Relaxed structures from a DFT study of an ordered monolayer of the amine C8H19N (R-NH2 → RNH2*, R = octyl) on bare monoclinic HfO2(001)

They can include metastable forms, forms that only their symmetry keeps from distorting, and reference structures, such as a clean host or a free molecule. Many lattices were held, and may come from another functional. Learned potentials proposed many of the starting structures, and made any amorphous part.

A slab (8 C, 19 H, 8 Hf, 1 N and 16 O atoms), relaxed in rev-vdW-DF2 with the first 6 atoms held:
52
Lattice="5.0895 0 0 0 5.1842 0 0 0 42" pbc="T T F"
O 4.043 3.686 1
O 1.29 1.035 1.263
Hf 2.806 4.949 1.895
Hf 0.106 2.399 2.099
O 1.55 3.67 2.667
O 3.633 1.3 2.998
O 3.933 3.968 3.582
O 0.86 1.618 4.006
Hf 2.469 2.819 4.471
Hf 4.74 0.233 4.829
O 1.258 4.216 5.261
O 3.174 1.314 5.751
O 3.602 3.85 6.187
O 0.424 0.967 6.688
Hf 2.062 4.965 7.102
Hf 4.301 2.369 7.491
O 0.863 3.539 7.861
O 2.787 1.25 8.393
O 3.208 3.924 8.884
O 0.065 1.586 9.343
Hf 1.602 2.805 9.741
Hf 3.929 0.231 10.124
O 0.555 4.273 10.585
O 2.756 1.697 10.99
H 3.121 3.334 11.894
N 3.291 4.343 12.109
H 2.385 4.771 12.345
H 0.181 1.029 12.706
H 5.086 3.748 12.973
C 4.235 4.39 13.251
C 4.743 0.604 13.583
H 3.89 1.275 13.801
H 3.757 3.948 14.148
H 1.663 2.402 14.373
H 1.465 5.073 14.536
C 0.611 0.553 14.777
C 1.144 1.914 15.223
H 0.293 2.574 15.482
H 0.098 0.072 15.634
H 2.979 1.209 16.129
H 3.027 3.749 16.153
C 2.095 1.81 16.417
C 2.554 3.161 16.965
H 1.597 1.242 17.228
H 1.671 3.747 17.285
H 4.421 2.464 17.806
H 4.456 5.007 17.898
C 3.535 3.041 18.133
C 3.976 4.398 18.683
H 3.067 2.445 18.94
H 3.112 4.972 19.059
H 4.695 4.291 19.511

A slab (8 C, 19 H, 8 Hf, 1 N and 16 O atoms), relaxed in rev-vdW-DF2 with the first 6 atoms held:
52
Lattice="5.0895 0 0 0 5.1842 0 0 0 42" pbc="T T F"
O 4.043 3.686 1
O 1.29 1.035 1.263
Hf 2.806 4.949 1.895
Hf 0.106 2.399 2.099
O 1.55 3.67 2.667
O 3.633 1.3 2.998
O 3.933 3.968 3.582
O 0.861 1.617 4.006
Hf 2.469 2.819 4.47
Hf 4.74 0.233 4.829
O 1.257 4.215 5.262
O 3.173 1.314 5.751
O 3.602 3.85 6.185
O 0.424 0.966 6.688
Hf 2.062 4.963 7.101
Hf 4.301 2.368 7.492
O 0.861 3.541 7.865
O 2.788 1.246 8.394
O 3.205 3.92 8.878
O 0.065 1.588 9.343
Hf 1.601 2.806 9.745
Hf 3.921 0.23 10.117
O 0.547 4.274 10.588
O 2.757 1.693 10.989
H 3.144 3.322 11.935
N 3.232 4.351 12.083
H 2.286 4.727 12.229
H 0.332 2.954 12.793
H 4.857 0.206 13
C 4.122 4.602 13.252
C 4.851 3.329 13.664
H 4.102 2.55 13.908
H 3.521 4.984 14.098
H 1.94 1.806 14.447
H 1.469 4.282 14.599
C 0.698 3.529 14.852
C 1.375 2.234 15.3
H 0.598 1.487 15.554
H 0.133 3.955 15.704
H 3.559 0.691 16.158
H 3.094 3.159 16.238
C 2.307 2.424 16.497
C 2.958 1.128 16.98
H 2.173 0.383 17.209
H 1.736 2.878 17.332
H 0.029 4.757 17.869
H 4.633 2.063 17.973
C 3.852 1.316 18.206
C 4.505 0.015 18.673
H 3.252 1.749 19.03
H 3.744 4.452 18.955
H 0.071 0.175 19.545

A slab (8 C, 19 H, 8 Hf, 1 N and 16 O atoms), relaxed in rev-vdW-DF2 with the first 6 atoms held:
52
Lattice="5.0895 0 0 0 5.1842 0 0 0 42" pbc="T T F"
O 4.043 3.686 1
O 1.29 1.035 1.263
Hf 2.806 4.949 1.895
Hf 0.106 2.399 2.099
O 1.55 3.67 2.667
O 3.633 1.3 2.998
O 3.934 3.967 3.581
O 0.859 1.619 4.007
Hf 2.473 2.816 4.469
Hf 4.744 0.229 4.829
O 1.262 4.214 5.257
O 3.175 1.31 5.753
O 3.605 3.844 6.184
O 0.423 0.956 6.691
Hf 2.065 4.958 7.1
Hf 4.302 2.362 7.49
O 0.875 3.519 7.849
O 2.788 1.245 8.396
O 3.213 3.923 8.881
O 0.067 1.583 9.343
Hf 1.61 2.803 9.735
Hf 3.923 0.239 10.122
O 0.559 4.274 10.556
O 2.784 1.711 10.987
H 3.351 3.306 11.892
N 3.481 4.308 12.165
H 1.592 5.147 12.452
H 4.396 4.327 12.634
C 2.396 4.741 13.083
H 3.408 1.399 13.544
H 1.99 3.865 13.622
H 1.021 1.747 13.993
C 2.844 0.614 14.081
H 3.529 0.174 14.834
C 1.625 1.231 14.767
H 0.977 0.422 15.159
H 2.642 2.982 15.552
H 0.164 3.404 15.592
C 1.932 2.208 15.901
C 0.66 2.87 16.428
H 2.446 1.676 16.726
H 5.035 2.084 16.739
H 4.164 4.978 17.222
H 1.573 4.642 17.279
C 0.872 3.842 17.587
C 4.654 4.467 18.073
H 1.365 3.318 18.429
H 3.96 3.662 18.378
H 0.432 1.086 18.939
C 4.841 0.267 19.225
H 3.884 0.718 19.534
H 0.186 4.952 20.106

A slab (16 C, 38 H, 24 Hf, 2 N and 48 O atoms), relaxed in rev-vdW-DF2 with the first 18 atoms held:
128
Lattice="-10.179 5.1842 0 -5.0895 -5.1842 0 0 0 42" pbc="T T F"
O -11.226 -1.498 1
O -6.136 -1.498 1
O -11.226 3.686 1
O -13.978 1.035 1.263
O -8.889 1.035 1.263
O -3.799 1.035 1.263
Hf -12.462 -0.235 1.895
Hf -7.373 -0.235 1.895
Hf -2.283 -0.235 1.895
Hf -4.983 -2.785 2.099
Hf -10.072 2.399 2.099
Hf -4.983 2.399 2.099
O -8.629 -1.515 2.667
O -3.539 -1.515 2.667
O -8.629 3.67 2.667
O -6.546 -3.885 2.998
O -11.635 1.299 2.998
O -6.546 1.299 2.998
O -11.33 -1.205 3.55
O -6.243 -1.227 3.583
O -11.335 3.967 3.589
O -4.227 -3.596 4.019
O -9.32 1.613 3.996
O -4.214 1.6 3.997
Hf -7.697 2.809 4.438
Hf -7.693 -2.388 4.47
Hf -2.594 -2.412 4.474
Hf -10.536 0.236 4.83
Hf -5.406 0.21 4.812
Hf -5.429 -4.981 4.861
O -8.924 -0.981 5.255
O -3.838 -1.039 5.278
O -8.938 4.161 5.309
O -6.981 1.284 5.681
O -7.012 -3.917 5.757
O -12.128 1.253 5.759
O -11.644 -1.356 6.074
O -6.586 -1.387 6.198
O -1.476 -1.399 6.188
O -4.642 0.941 6.67
O -9.741 1.017 6.691
O -4.69 -4.246 6.771
Hf -8.077 -0.161 7.029
Hf -13.17 -0.255 7.094
Hf -3.03 -0.304 7.079
Hf -5.795 2.437 7.404
Hf -5.931 -2.857 7.541
Hf -10.901 2.408 7.644
O -4.338 -1.635 7.92
O -9.305 -1.502 7.884
O -9.296 3.581 8.004
O -7.55 -3.899 8.348
O -7.301 1.307 8.26
O -12.564 1.26 8.461
O -11.94 -1.275 8.632
O -1.906 -1.266 8.806
O -6.982 -1.214 8.957
O -5.021 1.76 9.34
O -10.151 1.677 9.497
O -5.262 -3.555 9.586
Hf -3.472 -2.484 9.708
Hf -8.303 2.564 9.686
Hf -8.803 -1.996 9.843
Hf -5.953 0.154 10.057
Hf -1.888 0.476 10.133
Hf -11.66 0.163 10.196
O -3.845 -0.6 10.477
O -10.013 -0.827 10.814
O -13.176 -1.045 10.878
O -7.387 1.177 10.856
O -7.764 -3.183 11.093
O -12.549 1.788 11.069
H -9.901 4.294 11.398
H -11.315 3.399 11.568
N -10.919 4.359 11.642
H -6.713 -1.741 12.078
N -6.048 -0.945 12.111
H -5.109 -1.347 12.225
H -5.258 1.577 12.29
H -4.999 -3.673 12.432
C -0.843 -0.325 13.047
H -7.341 0.368 13.094
H -9.783 -1.406 13.23
H -1.872 0.043 13.217
H -14.077 0.377 13.191
C -4.919 -4.393 13.27
C -6.332 -0.035 13.253
C -5.323 1.108 13.291
H -4.308 0.726 13.512
H -10.852 4.031 13.758
H -3.996 -1.902 13.953
H -6.745 2.537 14.022
H -9.394 0.962 14.089
H -6.321 -0.598 14.205
C -9.878 -1.774 14.269
C -5.724 2.199 14.282
C -5.104 -3.653 14.592
H -6.107 -3.182 14.613
H -8.862 -2.081 14.592
C -4.032 -2.586 14.825
H -11.405 -0.36 14.841
H -3.037 -3.07 14.853
H -8.96 3.363 14.98
C -9.496 0.61 15.135
C -10.381 -0.637 15.162
H -3.305 0.018 15.324
H -5.785 1.777 15.305
H -5.091 -4.373 15.432
H -8.475 0.345 15.472
H -11.038 2.034 15.642
C -10.029 1.753 16
C -9.12 2.983 16.003
C -4.249 -1.765 16.097
H -5.284 -1.37 16.102
H -10.475 -0.996 16.206
C -3.273 -0.597 16.245
H -2.237 -0.982 16.317
H -8.128 2.741 16.418
H -7.844 -3.037 16.615
H -9.544 3.802 16.606
H -4.176 -2.427 16.982
H -10.166 1.393 17.037
C -3.57 0.303 17.446
H -4.623 0.637 17.39
C -7.74 -3.662 17.518
H -6.682 -3.964 17.59
H -7.969 -3.031 18.39
H -3.485 -0.287 18.376

A slab (16 C, 38 H, 24 Hf, 2 N and 48 O atoms), relaxed in rev-vdW-DF2 with the first 18 atoms held:
128
Lattice="-10.179 5.1842 0 -5.0895 -5.1842 0 0 0 42" pbc="T T F"
O -11.226 -1.498 1
O -6.136 -1.498 1
O -11.226 3.686 1
O -13.978 1.035 1.263
O -8.889 1.035 1.263
O -3.799 1.035 1.263
Hf -12.462 -0.235 1.895
Hf -7.373 -0.235 1.895
Hf -2.283 -0.235 1.895
Hf -4.983 -2.785 2.099
Hf -10.072 2.399 2.099
Hf -4.983 2.399 2.099
O -8.629 -1.515 2.667
O -3.539 -1.515 2.667
O -8.629 3.67 2.667
O -6.546 -3.885 2.998
O -11.635 1.299 2.998
O -6.546 1.299 2.998
O -11.33 3.98 3.55
O -11.333 -1.228 3.583
O -6.244 -1.218 3.592
O -4.23 -3.571 3.997
O -9.305 1.602 3.998
O -4.228 1.588 4.018
Hf -2.608 -2.374 4.439
Hf -7.683 -2.414 4.475
Hf -7.696 2.799 4.47
Hf -5.449 -4.948 4.829
Hf -10.496 0.211 4.81
Hf -5.427 0.203 4.862
O -8.927 -1.039 5.275
O -3.848 -1.025 5.311
O -8.92 4.212 5.253
O -12.069 1.284 5.686
O -7.042 -3.936 5.751
O -7.009 1.272 5.756
O -1.464 -1.359 6.075
O -11.677 -1.383 6.202
O -6.567 -1.4 6.199
O -4.657 -4.166 6.698
O -9.731 0.933 6.666
O -4.689 0.937 6.77
Hf -13.173 -0.158 7.035
Hf -8.127 -0.311 7.081
Hf -2.983 -0.251 7.096
Hf -10.891 2.424 7.405
Hf -5.935 2.326 7.525
Hf -5.8 -2.768 7.657
O -9.42 -1.659 7.912
O -9.295 3.664 7.875
O -4.203 -1.587 8.014
O -12.402 1.303 8.271
O -7.54 1.278 8.345
O -7.459 -3.925 8.46
O -1.746 -1.279 8.633
O -7.009 -1.267 8.826
O -12.064 -1.223 8.982
O -10.102 1.736 9.318
O -5.046 -3.491 9.51
O -5.253 1.593 9.592
Hf -3.193 -2.605 9.704
Hf -8.575 -2.483 9.723
Hf -8.797 3.154 9.831
Hf -11.023 0.142 10.084
Hf -6.919 0.466 10.117
Hf -1.455 0.169 10.187
O -9.012 -0.632 10.484
O -9.979 4.356 10.798
O -2.987 -1.007 10.866
O -12.404 1.261 10.895
O -7.441 -3.388 11.06
O -7.769 1.947 11.083
H -6.203 -1.843 11.479
H -4.822 -0.885 11.501
N -5.857 -0.875 11.65
H -6.669 3.291 11.949
N -11.414 -0.928 12.126
H -12.237 -0.387 12.429
H -9.263 0.837 12.775
H -4.937 1.277 12.809
H -9.57 -1.568 12.916
C -6.173 -0.471 13.059
H -7.179 -0.019 13.065
C -10.419 -0.936 13.229
H -3.479 -0.819 13.163
H -7.704 -3.655 13.42
H -1.13 -0.512 13.63
C -9.92 0.46 13.581
C -5.134 0.513 13.588
H -10.77 1.162 13.646
H -5.149 -3.468 13.722
H -6.216 -1.368 13.702
C -3.818 -0.161 13.983
H -10.874 -1.406 14.12
H -13.841 -0.223 14.232
C -2.696 0.835 14.277
H -7.73 1.963 14.415
H -12.795 2.075 14.37
C -1.344 0.153 14.491
H -5.555 1.052 14.455
C -5.281 -4.042 14.66
H -3.995 -0.808 14.862
H -8.451 -0.424 14.901
C -9.166 0.424 14.913
C -14.133 0.483 15.034
H -2.951 1.445 15.168
C -13.017 1.496 15.282
C -8.403 1.703 15.256
H -9.112 2.547 15.348
H -5.544 -3.302 15.443
H -1.396 -0.506 15.38
H -12.087 1.007 15.613
H -9.877 0.194 15.728
H -14.283 -0.134 15.941
H -5.95 2.849 16.005
H -3.131 -2.969 16.066
H -6.989 0.623 16.482
C -7.591 1.552 16.546
C -6.655 2.722 16.849
H -7.235 3.663 16.909
H -8.283 1.401 17.397
H -9.185 -1.483 17.563
H -5.316 1.565 18.086
C -5.848 2.534 18.135
C -9.927 -1.528 18.377
H -10.426 -0.546 18.423
H -6.541 2.459 18.993
H -9.381 -1.67 19.321

A slab (16 C, 38 H, 24 Hf, 2 N and 48 O atoms), relaxed in rev-vdW-DF2 with the first 18 atoms held:
128
Lattice="-10.179 5.1842 0 -5.0895 -5.1842 0 0 0 42" pbc="T T F"
O -11.226 -1.498 1
O -6.136 -1.498 1
O -11.226 3.686 1
O -13.978 1.035 1.263
O -8.889 1.035 1.263
O -3.799 1.035 1.263
Hf -12.462 -0.235 1.895
Hf -7.373 -0.235 1.895
Hf -2.283 -0.235 1.895
Hf -4.983 -2.785 2.099
Hf -10.072 2.399 2.099
Hf -4.983 2.399 2.099
O -8.629 -1.515 2.667
O -3.539 -1.515 2.667
O -8.629 3.67 2.667
O -6.546 -3.885 2.998
O -11.635 1.299 2.998
O -6.546 1.299 2.998
O -11.339 -1.21 3.581
O -6.247 -1.214 3.583
O -11.331 3.957 3.579
O -4.214 -3.592 3.991
O -9.31 1.604 3.997
O -4.233 1.618 4.008
Hf -7.711 -2.367 4.466
Hf -2.609 -2.385 4.467
Hf -7.702 2.805 4.468
Hf -5.424 -4.969 4.825
Hf -10.523 0.232 4.828
Hf -5.437 0.232 4.834
O -3.829 -0.977 5.246
O -8.933 -0.981 5.275
O -8.943 4.149 5.312
O -6.992 -3.883 5.735
O -12.093 1.282 5.731
O -7.011 1.305 5.754
O -11.657 -1.354 6.176
O -1.476 -1.358 6.186
O -6.588 -1.338 6.174
O -4.633 -4.205 6.65
O -9.724 1.011 6.702
O -4.668 0.963 6.703
Hf -3.038 -0.255 7.083
Hf -13.162 -0.2 7.083
Hf -8.123 -0.23 7.109
Hf -5.883 -2.835 7.442
Hf -5.901 2.356 7.516
Hf -10.883 2.422 7.555
O -4.248 -1.669 7.826
O -9.335 -1.638 7.906
O -9.37 3.729 8.039
O -7.423 -3.933 8.363
O -7.318 1.155 8.411
O -12.421 1.272 8.369
O -12.08 -1.25 8.822
O -1.934 -1.252 8.835
O -6.95 -1.362 8.867
O -5.023 -3.636 9.286
O -5.061 1.604 9.414
O -10.048 1.695 9.423
Hf -3.44 -2.443 9.702
Hf -8.609 -2.382 9.772
Hf -8.661 3.102 9.936
Hf -1.253 0.311 10.033
Hf -6.187 0.083 10.05
Hf -11.322 0.244 10.092
O -4.506 -0.952 10.505
O -9.615 -0.922 10.632
O -10.019 4.28 10.768
O -12.501 1.667 10.941
O -7.478 -3.567 11.029
O -7.58 1.448 10.981
N -12.377 -1.094 11.507
H -11.638 -1.796 11.639
H -6.746 -1.954 12.015
H -7.619 1.549 11.951
N -6.814 -0.921 12.068
H -7.801 -0.715 12.274
H -4.54 -1.981 12.676
H -13.53 0.172 12.702
H -5.312 0.476 12.673
C -12.841 -0.677 12.836
H -10.22 -1.748 13.098
C -5.88 -0.374 13.105
H -11.149 0.579 13.283
H -8.336 3.696 13.33
C -4.882 -1.43 13.567
H -3.23 -0.048 13.61
H -12.46 2.827 13.61
C -11.68 -0.274 13.751
C -10.688 -1.403 14.041
H -6.46 0.029 13.954
H -5.392 -2.157 14.227
C -3.661 -0.832 14.263
H -8.164 -2.539 14.445
H -6.144 2.914 14.465
C -2.589 -1.881 14.561
H -9.005 -0.149 14.576
H -10.096 2.427 14.604
H -0.943 -0.481 14.655
H -12.088 0.104 14.707
C -9.578 -0.994 15.011
H -3.025 -2.688 15.184
H -3.963 -0.323 15.2
C -1.367 -1.299 15.272
C -8.625 -2.135 15.369
C -10.452 2.858 15.561
H -7.814 1.936 15.678
H -6.237 -3.392 15.841
H -9.212 -2.969 15.8
H -8.832 4.273 15.753
H -6.914 -0.92 15.918
H -10.031 -0.594 15.939
H -10.882 2.012 16.132
H -1.687 -0.833 16.224
C -9.262 3.433 16.329
C -7.527 -1.733 16.355
C -8.177 2.393 16.614
C -6.615 -2.894 16.753
H -4.799 -1.735 17.092
H -7.309 2.836 17.128
H -8.561 1.575 17.247
H -7.213 -3.657 17.284
H -7.988 -1.302 17.264
H -9.619 3.866 17.282
C -5.437 -2.46 17.625
H -4.804 -3.316 17.908
H -5.786 -1.975 18.551
